Relaxed structures from a DFT study of one Ag atom on free-standing monolayer h-BN with a 21.8° tilt boundary of pentagons and heptagons, with B-B bonds

They can include metastable forms and reference structures, such as a clean host or a free molecule. Learned potentials proposed many of the starting structures, and made any amorphous part.

A slab (1 B and 1 N atoms), relaxed in r2SCAN+rVV10:
2
Lattice="2.4994 0 0 -1.2497 2.1645 0 0 0 14" pbc="T T F"
N 1.25 0.722 7
B 0 1.443 7

A slab (1 Ag, 48 B and 48 N atoms, net moment 1 μB), relaxed in r2SCAN+rVV10:
97
Lattice="13.252 0 0 0 19.331 0 0 0 14" pbc="T T F"
N 3.394 9.665 4.84
N 10.021 9.665 4.841
B 4.257 8.558 4.968
B 10.884 8.559 4.973
N 5.63 8.951 5.014
N 12.257 8.951 5.021
N 5.63 10.38 5.012
N 12.257 10.38 5.015
B 4.257 10.772 4.964
B 10.884 10.772 4.964
B 2 9.665 5.096
B 8.626 9.665 5.096
N 3.766 7.268 5.196
N 10.392 7.269 5.202
B 0.022 7.981 5.245
B 6.647 7.981 5.243
N 1.432 11.029 5.246
N 8.057 11.028 5.244
B 6.647 11.35 5.235
B 0.022 11.351 5.236
N 3.766 12.063 5.185
N 10.392 12.062 5.185
B 2.34 7.14 5.342
B 8.966 7.143 5.348
N 1.432 8.302 5.251
N 8.057 8.303 5.252
B 2.34 12.191 5.332
B 8.966 12.189 5.333
N 6.153 6.605 5.438
N 12.78 6.603 5.437
N 6.153 12.727 5.425
N 12.78 12.729 5.423
B 4.74 6.257 5.469
B 11.367 6.259 5.472
B 4.74 13.074 5.456
B 11.367 13.074 5.455
N 1.871 5.803 5.619
N 8.496 5.808 5.63
N 1.871 13.529 5.605
N 8.496 13.525 5.613
B 0.459 5.526 5.675
B 7.084 5.531 5.686
B 0.459 13.806 5.66
B 7.084 13.801 5.67
N 4.259 4.94 5.788
N 10.886 4.943 5.794
N 4.259 14.392 5.773
N 10.886 14.39 5.776
B 2.824 14.597 5.843
B 2.824 4.736 5.857
B 9.45 4.742 5.869
B 9.45 14.591 5.851
N 13.242 15.149 5.944
B 5.21 3.877 6.034
B 11.836 3.878 6.033
N 6.615 4.19 5.977
N 13.242 4.183 5.959
N 6.615 15.143 5.962
B 5.21 15.455 6.021
B 11.836 15.454 6.017
N 2.345 3.426 6.212
N 8.971 3.435 6.227
N 2.345 15.905 6.199
N 8.971 15.897 6.21
B 0.924 16.203 6.24
N 4.746 2.539 6.338
N 11.372 2.542 6.342
B 0.924 3.129 6.253
B 7.55 3.138 6.271
B 7.55 16.194 6.257
N 4.746 16.792 6.327
N 11.372 16.789 6.33
B 5.658 1.402 6.536
B 12.281 1.405 6.538
B 3.32 2.407 6.515
B 9.945 2.413 6.52
B 3.32 16.924 6.505
B 9.945 16.918 6.508
B 5.658 17.929 6.529
B 12.281 17.926 6.531
N 0.439 1.783 6.575
N 7.067 1.788 6.574
N 0.439 17.548 6.567
N 7.067 17.543 6.565
N 5.11 -0.001 6.678
N 11.732 0 6.683
B 3.672 -0.001 6.928
B 10.29 -0.001 6.917
B 8.062 0.829 6.91
B 8.062 18.5 6.906
B 1.433 0.843 7.001
N 2.843 1.176 6.998
N 9.461 1.176 6.976
N 2.843 18.153 6.992
N 9.461 18.153 6.969
B 1.433 18.486 6.997
Ag 0.778 19.324 9.16

A slab (1 Ag, 48 B and 48 N atoms, net moment 1 μB), relaxed in r2SCAN+rVV10:
97
Lattice="13.252 0 0 0 19.331 0 0 0 14" pbc="T T F"
Ag 12.601 19.302 5.527
N 3.402 9.648 6.303
N 10.028 9.648 6.304
B 4.265 10.758 6.408
B 10.891 10.758 6.41
B 4.265 8.545 6.459
B 10.891 8.545 6.46
N 5.638 8.938 6.498
N 12.264 8.938 6.499
N 5.638 10.366 6.466
N 12.264 10.366 6.468
B 2.008 9.653 6.566
B 8.634 9.653 6.567
N 3.773 12.051 6.616
N 10.399 12.051 6.619
N 3.773 7.262 6.719
N 10.399 7.262 6.721
B 0.029 7.974 6.749
B 6.655 7.974 6.748
N 1.439 11.016 6.697
N 8.065 11.016 6.698
B 0.029 11.337 6.684
B 6.655 11.338 6.683
N 1.439 8.295 6.751
N 8.065 8.295 6.751
B 2.348 12.177 6.771
B 8.974 12.178 6.772
B 2.347 7.137 6.867
B 8.973 7.137 6.867
N 6.16 12.716 6.86
N 12.786 12.716 6.864
B 4.748 13.062 6.888
B 11.374 13.061 6.892
B 4.748 6.256 7.007
B 11.374 6.256 7.01
N 6.161 6.601 6.969
N 12.786 6.602 6.972
N 1.878 13.513 7.048
N 8.504 13.514 7.047
B 0.466 13.789 7.109
B 7.092 13.79 7.104
B 0.466 5.531 7.231
B 7.092 5.53 7.226
N 1.878 5.807 7.172
N 8.504 5.806 7.17
N 4.267 14.378 7.21
N 10.893 14.378 7.217
N 4.267 4.944 7.344
N 10.893 4.944 7.349
B 2.831 14.579 7.286
B 9.457 14.58 7.287
B 2.831 4.742 7.416
B 9.457 4.741 7.417
N 6.623 15.131 7.398
N 13.249 15.129 7.409
N 6.623 4.19 7.522
N 13.249 4.192 7.533
B 5.217 15.441 7.461
B 11.843 15.437 7.473
B 5.217 3.879 7.582
B 11.844 3.882 7.592
N 8.977 15.886 7.649
N 2.352 15.884 7.652
B 0.932 16.177 7.709
B 7.556 16.182 7.696
B 0.932 3.139 7.817
B 7.556 3.135 7.805
N 2.352 3.435 7.773
N 8.978 3.433 7.77
N 4.753 16.775 7.778
N 11.379 16.771 7.797
N 4.753 2.539 7.873
N 11.379 2.543 7.891
B 3.326 16.903 7.949
B 5.663 1.395 8.038
B 3.326 2.407 8.042
B 9.95 16.902 7.957
N 0.448 17.523 8.038
N 7.072 17.529 8.012
B 5.662 17.914 7.984
B 12.29 17.905 8.002
B 12.29 1.403 8.058
N 0.448 1.785 8.108
N 7.072 1.779 8.083
B 9.95 2.408 8.051
N 5.114 19.317 8.146
N 11.739 19.317 8.181
B 1.446 0.813 8.401
B 8.066 0.812 8.395
N 2.843 18.137 8.411
N 9.465 18.137 8.419
B 1.446 18.483 8.366
B 8.066 18.485 8.358
B 3.674 19.314 8.376
B 10.292 19.314 8.397
N 2.843 1.158 8.463
N 9.465 1.159 8.473

A slab (1 Ag, 48 B and 48 N atoms, net moment 1 μB), relaxed in r2SCAN+rVV10:
97
Lattice="13.252 0 0 0 19.331 0 0 0 14" pbc="T T F"
Ag 1.34 0.013 5.71
N 3.389 9.663 6.137
N 10.014 9.662 6.132
B 4.252 8.557 6.28
B 10.877 8.557 6.274
N 5.625 8.95 6.325
N 12.251 8.95 6.318
N 5.625 10.378 6.314
N 12.25 10.378 6.307
B 4.252 10.77 6.261
B 10.877 10.77 6.256
B 1.995 9.664 6.402
B 8.621 9.664 6.402
N 3.76 7.272 6.528
N 10.386 7.272 6.525
B 0.016 11.345 6.542
B 6.642 11.346 6.545
N 3.76 12.059 6.491
N 10.386 12.059 6.489
B 0.016 7.985 6.566
B 6.642 7.984 6.569
N 1.426 8.306 6.573
N 8.052 8.305 6.574
N 1.426 11.025 6.553
N 8.052 11.025 6.554
B 2.335 12.184 6.647
B 8.961 12.185 6.644
B 2.335 7.148 6.681
B 8.961 7.147 6.679
N 6.147 12.722 6.742
N 12.773 12.72 6.742
B 4.735 6.266 6.818
B 11.361 6.267 6.817
N 6.147 6.611 6.781
N 12.773 6.613 6.781
B 4.735 13.067 6.775
B 11.361 13.066 6.774
N 1.865 13.516 6.941
N 8.491 13.518 6.935
B 0.453 5.545 7.045
B 7.079 5.54 7.037
N 1.865 5.818 6.985
N 8.491 5.816 6.978
B 0.453 13.789 7.002
B 7.079 13.794 6.994
N 4.254 14.38 7.111
N 10.879 14.38 7.109
B 2.818 4.754 7.232
B 9.444 4.752 7.225
N 4.254 4.954 7.157
N 10.879 4.955 7.156
B 2.818 14.58 7.186
B 9.444 14.582 7.179
N 6.61 4.201 7.337
N 6.61 15.133 7.294
N 13.235 15.126 7.31
B 5.205 3.891 7.402
B 11.83 3.894 7.407
N 13.235 4.208 7.354
B 5.205 15.442 7.36
B 11.83 15.44 7.365
N 8.964 15.889 7.54
B 7.544 3.146 7.623
B 0.917 3.158 7.642
N 2.339 3.448 7.594
N 8.965 3.445 7.582
N 2.339 15.885 7.552
B 0.917 16.175 7.603
B 7.544 16.186 7.585
N 4.743 2.553 7.705
N 11.365 2.554 7.705
N 4.743 16.778 7.673
N 11.365 16.777 7.672
B 3.316 16.907 7.837
B 9.937 16.91 7.831
B 5.652 1.408 7.877
B 12.272 1.412 7.881
N 0.428 1.805 7.923
N 7.061 1.792 7.912
B 3.316 2.423 7.87
B 9.937 2.42 7.864
N 0.428 17.525 7.898
N 7.061 17.537 7.887
B 5.652 17.922 7.858
B 12.272 17.918 7.861
N 5.106 -0.002 8.002
N 11.729 -0.002 7.999
B 1.436 0.827 8.169
B 8.056 0.827 8.225
B 1.436 18.5 8.157
B 8.056 18.498 8.213
B 3.667 19.328 8.224
B 10.286 19.328 8.223
N 2.834 1.173 8.285
N 9.455 1.173 8.29
N 2.834 18.152 8.267
N 9.455 18.152 8.271

A slab (48 B and 48 N atoms), relaxed in r2SCAN+rVV10:
96
Lattice="13.252 0 0 0 19.331 0 0 0 14" pbc="T T F"
N 3.402 9.665 5.93
N 10.028 9.665 5.929
B 4.265 8.559 6.063
B 10.891 8.559 6.061
N 5.638 8.951 6.11
N 12.264 8.951 6.108
N 5.638 10.38 6.107
N 12.264 10.38 6.105
B 4.265 10.772 6.058
B 10.891 10.772 6.056
B 2.008 9.665 6.191
B 8.634 9.665 6.191
N 3.773 7.27 6.298
N 10.399 7.271 6.297
B 0.029 7.983 6.343
B 6.655 7.983 6.344
N 1.439 11.027 6.345
N 8.065 11.027 6.345
B 0.029 11.348 6.335
B 6.655 11.348 6.337
N 3.773 12.061 6.287
N 10.399 12.061 6.286
B 2.348 7.144 6.447
B 8.974 7.145 6.448
N 1.439 8.304 6.351
N 8.065 8.305 6.351
B 2.348 12.187 6.437
B 8.974 12.187 6.437
N 6.161 6.608 6.544
N 12.787 6.608 6.543
N 6.161 12.724 6.533
N 12.787 12.724 6.531
B 4.748 6.262 6.578
B 11.374 6.262 6.577
B 4.748 13.07 6.566
B 11.374 13.07 6.564
N 1.878 5.811 6.735
N 8.504 5.811 6.736
N 1.878 13.521 6.722
N 8.504 13.521 6.723
B 0.466 5.535 6.793
B 7.092 5.535 6.794
B 0.466 13.798 6.78
B 7.092 13.797 6.782
N 4.267 4.947 6.906
N 10.893 4.947 6.906
N 4.267 14.385 6.893
N 10.893 14.385 6.891
B 2.832 4.745 6.978
B 9.458 4.745 6.978
B 2.832 14.587 6.964
B 9.458 14.587 6.964
N 6.623 4.195 7.09
N 13.25 4.194 7.089
N 6.623 15.138 7.077
N 13.25 15.138 7.075
B 5.218 15.448 7.141
B 11.844 15.448 7.139
B 5.218 3.884 7.153
B 11.844 3.884 7.152
N 2.353 3.439 7.336
N 8.979 3.439 7.335
N 2.352 15.893 7.323
N 8.978 15.893 7.322
B 0.931 3.141 7.38
B 7.558 3.141 7.38
B 0.931 16.191 7.369
B 7.557 16.191 7.369
N 4.754 16.784 7.448
N 11.38 16.785 7.446
N 4.754 2.547 7.458
N 11.38 2.547 7.456
B 5.664 1.405 7.644
B 12.29 1.405 7.643
B 3.327 2.417 7.626
B 9.953 2.416 7.624
B 3.327 16.915 7.617
B 9.953 16.915 7.615
B 5.664 17.925 7.639
B 12.29 17.926 7.637
N 0.448 1.79 7.679
N 7.074 1.79 7.679
N 0.448 17.541 7.672
N 7.074 17.541 7.672
N 5.114 0 7.778
N 11.74 0 7.777
B 3.674 -0.001 8.01
B 10.3 -0.001 8.007
B 1.444 0.829 8.007
B 8.07 0.829 8.005
B 1.444 18.5 8.003
B 8.07 18.501 8.001
N 2.843 1.176 8.071
N 9.468 1.176 8.067
N 2.843 18.154 8.066
N 9.468 18.154 8.062
